Relaxed crystal structures

Co3NiBe4 (Im-3m), relaxed in r2SCAN:
{"group": "Im-3m", "cell": {"a": 5.145}, "sites": [["Ni", "2a", 0, 0, 0], ["Co", "6b", 0, 0.5, 0.5], ["Be", "8c", 0.25, 0.25, 0.25]]}

Ni2BeSi (Fm-3m), relaxed in r2SCAN:
{"group": "Fm-3m", "cell": {"a": 5.39}, "sites": [["Ni", "8c", 0.25, 0.25, 0.25], ["Be", "4a", 0, 0, 0], ["Si", "4b", 0.5, 0.5, 0.5]]}

Ni16Be8Si8H (I4mm), no spin, relaxed in r2SCAN:
{"group": "I4mm", "cell": {"a": 7.585, "c": 11.007}, "sites": [["Be", "2a", 0, 0, 0.978], ["Be", "2a", 0, 0, 0.5032], ["Be", "4b", 0, 0.5, 0.0059], ["Be", "8c", 0.2495, 0.2495, 0.2525], ["Si", "2a", 0, 0, 0.2746], ["Si", "2a", 0, 0, 0.7503], ["Si", "4b", 0, 0.5, 0.2488], ["Si", "8c", 0.2493, 0.2493, 0.0017], ["Ni", "8d", 0.2435, 0, 0.1279], ["Ni", "8d", 0.2561, 0, 0.38], ["Ni", "8d", 0.2504, 0, 0.6265], ["Ni", "8d", 0.2521, 0, 0.8742], ["H", "2a", 0, 0, 0.1178]]}

CoNiBeSi (F-43m), relaxed in r2SCAN:
{"group": "F-43m", "cell": {"a": 5.376}, "sites": [["Ni", "4c", 0.25, 0.25, 0.25], ["Co", "4d", 0.75, 0.75, 0.75], ["Be", "4a", 0, 0, 0], ["Si", "4b", 0.5, 0.5, 0.5]]}

CoNiBeSi (F-43m), relaxed in BEEF-vdW:
{"group": "F-43m", "cell": {"a": 5.424}, "sites": [["Ni", "4c", 0.25, 0.25, 0.25], ["Co", "4d", 0.75, 0.75, 0.75], ["Be", "4a", 0, 0, 0], ["Si", "4b", 0.5, 0.5, 0.5]]}

Co3NiBe2Si2 (Pn-3m), relaxed in r2SCAN:
{"group": "Pn-3m", "origin": 1, "cell": {"a": 5.349}, "sites": [["Ni", "2a", 0, 0, 0], ["Co", "6d", 0, 0.5, 0.5], ["Be", "4b", 0.25, 0.25, 0.25], ["Si", "4c", 0.75, 0.75, 0.75]]}

FeNiBeSi (F-43m), relaxed in r2SCAN:
{"group": "F-43m", "cell": {"a": 5.379}, "sites": [["Ni", "4c", 0.25, 0.25, 0.25], ["Fe", "4d", 0.75, 0.75, 0.75], ["Be", "4a", 0, 0, 0], ["Si", "4b", 0.5, 0.5, 0.5]]}

Ni2ZnSi (Fm-3m), relaxed in r2SCAN:
{"group": "Fm-3m", "cell": {"a": 5.625}, "sites": [["Ni", "8c", 0.25, 0.25, 0.25], ["Zn", "4a", 0, 0, 0], ["Si", "4b", 0.5, 0.5, 0.5]]}

W2NiB2 (Immm), relaxed in r2SCAN:
{"group": "Immm", "cell": {"a": 7.061, "b": 4.543, "c": 3.19}, "sites": [["Ni", "2a", 0, 0, 0], ["W", "4f", 0.2007, 0.5, 0], ["B", "4h", 0, 0.296, 0.5]]}

CoNiBeSi (P4/nmm), relaxed in r2SCAN:
{"group": "P4/nmm", "origin": 2, "cell": {"a": 3.818, "c": 5.294}, "sites": [["Co", "2a", 0.75, 0.25, 0], ["Ni", "2b", 0.75, 0.25, 0.5], ["Be", "2c", 0.25, 0.25, 0.2429], ["Si", "2c", 0.25, 0.25, 0.758]]}

CoNiBeSi (P21), relaxed in r2SCAN:
{"group": "P2_1", "cell": {"a": 4.295, "b": 4.336, "c": 4.303, "beta": 89.88}, "sites": [["Co", "2a", 0.1469, 0.145, 0.8887], ["Ni", "2a", 0.3602, 0.8574, 0.3922], ["Si", "2a", 0.839, 0.843, 0.6114], ["Be", "2a", 0.6582, 0.1552, 0.0872]]}

CoNiBeSi (P4mm), relaxed in r2SCAN:
{"group": "P4mm", "cell": {"a": 2.728, "c": 5.194}, "sites": [["Be", "1b", 0.5, 0.5, 0], ["Co", "1a", 0, 0, 0.2424], ["Si", "1b", 0.5, 0.5, 0.4867], ["Ni", "1a", 0, 0, 0.7484]]}
